Relaxed structures from a DFT study of these cases:
- N in place of one Cu atom 1.0 Å below the Al-terminated θ-CuAl2(001) surface
- N in place of one Cu atom 3.5 Å below the Al-terminated θ-CuAl2(001) surface

They can include metastable forms, forms that only their symmetry keeps from distorting, and reference structures, such as a clean host or a free molecule. Many lattices were held, and may come from another functional. Learned potentials proposed many of the starting structures, and made any amorphous part.

A slab (48 Al, 19 Cu and 1 N atoms), relaxed in rev-vdW-DF2 with the first 24 atoms held:
68
Lattice="8.5418 0 0 0 8.5418 0 0 0 25.7" pbc="T T F"
Al 2.135 0.783 5.5
Al 5.054 2.135 5.5
Al 7.758 2.135 5.5
Al 2.135 3.488 5.5
Al 6.406 5.054 5.5
Al 0.783 6.406 5.5
Al 3.488 6.406 5.5
Al 6.406 7.758 5.5
Cu 0 0 6.717
Cu 4.271 0 6.717
Cu 0 4.271 6.717
Cu 4.271 4.271 6.717
Al 6.406 0.783 7.934
Al 0.783 2.135 7.934
Al 3.488 2.135 7.934
Al 6.406 3.488 7.934
Al 2.135 5.054 7.934
Al 5.054 6.406 7.934
Al 7.758 6.406 7.934
Al 2.135 7.758 7.934
Cu 0 0 9.15
Cu 4.271 0 9.15
Cu 0 4.271 9.15
Cu 4.271 4.271 9.15
Al 7.766 2.137 10.341
Al 2.134 3.497 10.342
Al 6.406 5.046 10.342
Al 0.774 6.406 10.342
Al 2.136 0.78 10.364
Al 5.049 2.134 10.365
Al 3.491 6.409 10.364
Al 6.403 7.763 10.365
Cu 8.54 0.002 11.549
Cu 4.269 4.273 11.549
Cu 4.269 0.001 11.574
Cu 8.54 4.272 11.557
Al 0.788 2.136 12.736
Al 6.402 3.482 12.735
Al 2.134 5.063 12.736
Al 7.749 6.41 12.735
Al 6.395 0.775 12.771
Al 3.495 2.128 12.772
Al 5.042 6.417 12.772
Al 2.142 7.771 12.771
Cu 4.268 0.003 14.017
Cu 8.538 0.004 13.976
Cu 4.267 4.273 13.977
Cu 8.538 4.274 14.009
Al 7.684 2.142 15.019
Al 2.128 3.423 15.02
Al 6.405 5.124 15.02
Al 0.845 6.408 15.02
Al 2.13 0.678 15.207
Al 4.94 2.14 15.211
Al 3.59 6.409 15.208
Al 6.404 7.869 15.209
Cu 8.537 0.003 16.508
Cu 4.263 4.274 16.51
Cu 4.268 0.003 16.653
Al 6.455 1.113 17.412
Al 3.155 2.188 17.414
Al 5.374 6.357 17.412
Al 2.08 7.438 17.413
Al 0.518 2.404 17.453
Al 6.663 3.752 17.456
Al 1.867 4.801 17.452
Al 8.012 6.15 17.455
N 8.537 4.277 17.782

A slab (48 Al, 19 Cu and 1 N atoms), relaxed in rev-vdW-DF2 with the first 24 atoms held:
68
Lattice="8.5418 0 0 0 8.5418 0 0 0 25.7" pbc="T T F"
Al 2.135 0.783 5.5
Al 5.054 2.135 5.5
Al 7.758 2.135 5.5
Al 2.135 3.488 5.5
Al 6.406 5.054 5.5
Al 0.783 6.406 5.5
Al 3.488 6.406 5.5
Al 6.406 7.758 5.5
Cu 0 0 6.717
Cu 4.271 0 6.717
Cu 0 4.271 6.717
Cu 4.271 4.271 6.717
Al 6.406 0.783 7.934
Al 0.783 2.135 7.934
Al 3.488 2.135 7.934
Al 6.406 3.488 7.934
Al 2.135 5.054 7.934
Al 5.054 6.406 7.934
Al 7.758 6.406 7.934
Al 2.135 7.758 7.934
Cu 0 0 9.15
Cu 4.271 0 9.15
Cu 0 4.271 9.15
Cu 4.271 4.271 9.15
Al 2.13 0.782 10.345
Al 7.779 2.142 10.343
Al 0.782 6.405 10.346
Al 6.407 7.757 10.348
Al 5.053 2.139 10.355
Al 2.13 3.495 10.354
Al 6.412 5.036 10.354
Al 3.486 6.404 10.356
Cu 4.266 0.011 11.55
Cu 8.534 8.538 11.546
Cu 0.01 4.275 11.594
Cu 4.261 4.263 11.556
Al 6.399 0.81 12.739
Al 5.083 6.403 12.729
Al 2.13 7.746 12.734
Al 0.781 2.148 12.77
Al 3.475 2.148 12.793
Al 6.409 3.506 12.766
Al 2.123 5.038 12.807
Al 7.794 6.395 12.785
Cu 4.264 0.01 13.951
Cu 4.259 4.278 13.991
Cu 0.007 8.532 13.959
Cu 0.007 4.292 14.099
Al 7.655 2.151 15.041
Al 3.505 6.423 15.026
Al 2.106 0.834 15.073
Al 6.395 5.066 15.082
Al 6.394 7.806 15.084
Al 4.962 2.14 15.189
Al 0.759 6.463 15.231
Al 2.137 3.626 15.28
Cu 8.448 0.186 16.412
Cu 4.117 8.463 16.464
Cu 4.336 4.332 16.574
Al 2.483 5.822 17.444
Al 5.605 6.403 17.358
Al 3.392 2.191 17.477
Al 0.649 2.357 17.476
Al 8.203 5.417 17.517
Al 6.259 0.554 17.562
Al 6.26 3.162 17.657
Al 1.931 8.415 17.742
N 8.004 3.66 18.008

A slab (48 Al, 19 Cu and 1 N atoms), relaxed in rev-vdW-DF2 with the first 24 atoms held:
68
Lattice="8.5418 0 0 0 8.5418 0 0 0 25.7" pbc="T T F"
Al 2.135 0.783 5.5
Al 5.054 2.135 5.5
Al 7.758 2.135 5.5
Al 2.135 3.488 5.5
Al 6.406 5.054 5.5
Al 0.783 6.406 5.5
Al 3.488 6.406 5.5
Al 6.406 7.758 5.5
Cu 0 0 6.717
Cu 4.271 0 6.717
Cu 0 4.271 6.717
Cu 4.271 4.271 6.717
Al 6.406 0.783 7.934
Al 0.783 2.135 7.934
Al 3.488 2.135 7.934
Al 6.406 3.488 7.934
Al 2.135 5.054 7.934
Al 5.054 6.406 7.934
Al 7.758 6.406 7.934
Al 2.135 7.758 7.934
Cu 0 0 9.15
Cu 4.271 0 9.15
Cu 0 4.271 9.15
Cu 4.271 4.271 9.15
Al 2.128 0.773 10.348
Al 7.761 2.137 10.347
Al 2.124 3.481 10.342
Al 6.403 5.046 10.346
Al 6.401 7.769 10.348
Al 5.05 2.131 10.352
Al 0.751 6.404 10.352
Al 3.484 6.408 10.351
Cu 4.253 4.26 11.538
Cu 8.515 4.271 11.588
Cu 4.253 8.54 11.574
Cu 8.517 8.54 11.575
Al 6.363 3.469 12.727
Al 2.099 5.097 12.71
Al 6.367 0.743 12.751
Al 0.75 2.126 12.773
Al 3.472 2.123 12.772
Al 5.058 6.402 12.754
Al 7.732 6.388 12.802
Al 2.113 7.786 12.766
Cu 4.246 0.007 14.033
Cu 4.233 4.253 13.957
Cu 8.506 8.513 14.013
Cu 8.477 4.254 14.07
Al 2.11 3.399 14.919
Al 3.395 6.376 14.946
Al 7.378 2.14 14.973
Al 6.293 4.989 15.137
Al 2.053 0.639 15.235
Al 0.662 6.382 15.247
Al 6.36 7.728 15.17
Al 4.637 2.12 15.386
Cu 8.36 0.38 16.435
Cu 4.066 4.377 16.584
Cu 4.002 8.276 16.597
Al 0.143 3.934 16.776
N 0.608 5.744 17.095
Al 2.524 2.543 17.411
Al 6.176 3.266 17.449
Al 6.099 0.651 17.544
Al 2.463 6.135 17.469
Al 5.406 6.328 17.461
Al 7.969 6.992 17.849
Al 1.807 0.129 18.012

A slab (48 Al, 19 Cu and 1 N atoms), relaxed in rev-vdW-DF2 with the first 24 atoms held:
68
Lattice="8.5418 0 0 0 8.5418 0 0 0 25.7" pbc="T T F"
Al 2.135 0.783 5.5
Al 5.054 2.135 5.5
Al 7.758 2.135 5.5
Al 2.135 3.488 5.5
Al 6.406 5.054 5.5
Al 0.783 6.406 5.5
Al 3.488 6.406 5.5
Al 6.406 7.758 5.5
Cu 0 0 6.717
Cu 4.271 0 6.717
Cu 0 4.271 6.717
Cu 4.271 4.271 6.717
Al 6.406 0.783 7.934
Al 0.783 2.135 7.934
Al 3.488 2.135 7.934
Al 6.406 3.488 7.934
Al 2.135 5.054 7.934
Al 5.054 6.406 7.934
Al 7.758 6.406 7.934
Al 2.135 7.758 7.934
Cu 0 0 9.15
Cu 4.271 0 9.15
Cu 0 4.271 9.15
Cu 4.271 4.271 9.15
Al 2.132 0.808 10.34
Al 2.139 3.462 10.339
Al 5.057 2.125 10.383
Al 7.771 2.122 10.363
Al 6.402 5.093 10.373
Al 0.782 6.407 10.356
Al 3.504 6.406 10.372
Al 6.404 7.81 10.386
Cu 0.017 0.008 11.604
Cu 4.254 0.034 11.599
Cu 4.305 4.245 11.562
Cu 8.512 4.254 11.551
Al 2.115 7.721 12.573
Al 2.139 4.884 12.668
Al 7.691 6.459 12.694
Al 6.549 0.821 12.77
Al 0.719 2.111 12.817
Al 3.485 2.162 12.823
Al 6.404 3.573 12.803
Al 5.022 6.472 12.771
Cu 4.526 0.206 14.043
Cu 0.032 4.4 13.979
Cu 4.221 4.417 14.025
N 1.984 7.489 14.428
Al 6.412 5.184 15.139
Al 0.451 6.667 15.145
Al 2.101 0.751 15.195
Al 7.775 2.239 15.186
Al 5.027 2.343 15.243
Al 2.128 3.584 15.208
Al 3.55 6.64 15.181
Al 6.512 7.916 15.234
Cu 0.043 4.454 16.455
Cu 4.183 4.527 16.544
Cu 4.269 0.111 16.605
Cu 8.477 0.208 16.584
Al 6.355 1.132 17.475
Al 0.808 2.316 17.471
Al 3.449 2.306 17.511
Al 6.398 3.754 17.496
Al 5.392 6.55 17.453
Al 2.089 5.229 17.659
Al 8.099 6.565 17.742
Al 2.07 8.067 17.711

A slab (48 Al, 19 Cu and 1 N atoms), relaxed in rev-vdW-DF2 with the first 24 atoms held:
68
Lattice="8.5418 0 0 0 8.5418 0 0 0 25.7" pbc="T T F"
Al 2.135 0.783 5.5
Al 5.054 2.135 5.5
Al 7.758 2.135 5.5
Al 2.135 3.488 5.5
Al 6.406 5.054 5.5
Al 0.783 6.406 5.5
Al 3.488 6.406 5.5
Al 6.406 7.758 5.5
Cu 0 0 6.717
Cu 4.271 0 6.717
Cu 0 4.271 6.717
Cu 4.271 4.271 6.717
Al 6.406 0.783 7.934
Al 0.783 2.135 7.934
Al 3.488 2.135 7.934
Al 6.406 3.488 7.934
Al 2.135 5.054 7.934
Al 5.054 6.406 7.934
Al 7.758 6.406 7.934
Al 2.135 7.758 7.934
Cu 0 0 9.15
Cu 4.271 0 9.15
Cu 0 4.271 9.15
Cu 4.271 4.271 9.15
Al 6.411 5.076 10.342
Al 6.416 7.732 10.342
Al 2.138 0.724 10.388
Al 5.048 2.132 10.367
Al 7.768 2.136 10.363
Al 2.134 3.444 10.371
Al 0.772 6.42 10.371
Al 3.483 6.412 10.379
Cu 0.037 4.289 11.562
Cu 4.24 4.288 11.553
Cu 4.292 8.5 11.594
Cu 8.524 8.531 11.601
Al 6.436 0.81 12.591
Al 0.849 2.079 12.705
Al 6.423 3.641 12.665
Al 3.521 2.062 12.757
Al 2.139 4.967 12.81
Al 5.085 6.371 12.804
Al 7.848 6.422 12.841
Al 1.97 7.732 12.801
Cu 4.341 4.122 13.987
Cu 8.534 4.118 14.019
Cu 4.028 8.321 14.014
N 6.592 1.017 14.454
Al 4.999 1.882 15.126
Al 8.102 1.861 15.192
Al 2.164 3.325 15.153
Al 6.446 4.94 15.213
Al 3.485 6.182 15.214
Al 0.73 6.303 15.229
Al 6.484 7.765 15.226
Al 2.077 0.588 15.298
Cu 4.376 4.03 16.461
Cu 8.5 4.046 16.528
Cu 4.275 8.336 16.535
Cu 0.068 8.359 16.709
Al 2.188 4.731 17.51
Al 5.065 6.196 17.5
Al 7.705 6.209 17.52
Al 2.189 7.356 17.5
Al 3.647 1.945 17.592
Al 0.948 1.985 17.576
Al 6.402 0.471 17.733
Al 6.418 3.256 17.664

A slab (48 Al, 19 Cu and 1 N atoms), relaxed in rev-vdW-DF2 with the first 24 atoms held:
68
Lattice="8.5418 0 0 0 8.5418 0 0 0 25.7" pbc="T T F"
Al 2.135 0.783 5.5
Al 5.054 2.135 5.5
Al 7.758 2.135 5.5
Al 2.135 3.488 5.5
Al 6.406 5.054 5.5
Al 0.783 6.406 5.5
Al 3.488 6.406 5.5
Al 6.406 7.758 5.5
Cu 0 0 6.717
Cu 4.271 0 6.717
Cu 0 4.271 6.717
Cu 4.271 4.271 6.717
Al 6.406 0.783 7.934
Al 0.783 2.135 7.934
Al 3.488 2.135 7.934
Al 6.406 3.488 7.934
Al 2.135 5.054 7.934
Al 5.054 6.406 7.934
Al 7.758 6.406 7.934
Al 2.135 7.758 7.934
Cu 0 0 9.15
Cu 4.271 0 9.15
Cu 0 4.271 9.15
Cu 4.271 4.271 9.15
Al 2.137 0.766 10.293
Al 5.057 2.147 10.38
Al 7.789 2.153 10.358
Al 2.134 3.464 10.353
Al 6.411 5.052 10.404
Al 0.77 6.427 10.376
Al 3.497 6.424 10.383
Al 6.403 7.773 10.362
Cu 4.3 0.024 11.575
Cu 8.507 0.008 11.56
Cu 0.043 4.311 11.604
Cu 4.231 4.28 11.597
Al 6.492 0.867 12.745
Al 0.478 2.146 12.845
Al 3.6 2.153 12.832
Al 2.143 5.175 12.804
Al 5.078 6.436 12.751
Al 7.862 6.517 12.811
Al 2.108 8.065 12.835
Al 6.421 3.637 12.858
N 2.021 1.345 13.538
Cu 4.548 0.013 14.028
Cu 0.051 4.376 14.077
Cu 4.256 4.372 14.063
Al 6.656 7.89 15.126
Al 5.055 2.278 15.243
Al 0.793 6.599 15.185
Al 3.514 6.568 15.206
Al 7.727 2.28 15.276
Al 6.435 5.168 15.288
Al 2.167 1.1 15.384
Al 2.166 3.855 15.378
Cu 0.073 0.209 16.408
Cu 4.254 0.188 16.469
Cu 4.332 4.504 16.64
Cu 8.526 4.467 16.626
Al 5.202 6.67 17.447
Al 6.44 0.792 17.503
Al 0.853 2.325 17.516
Al 3.485 2.35 17.542
Al 6.406 3.434 17.516
Al 7.837 6.67 17.521
Al 2.134 7.919 17.462
Al 2.151 5.312 17.621
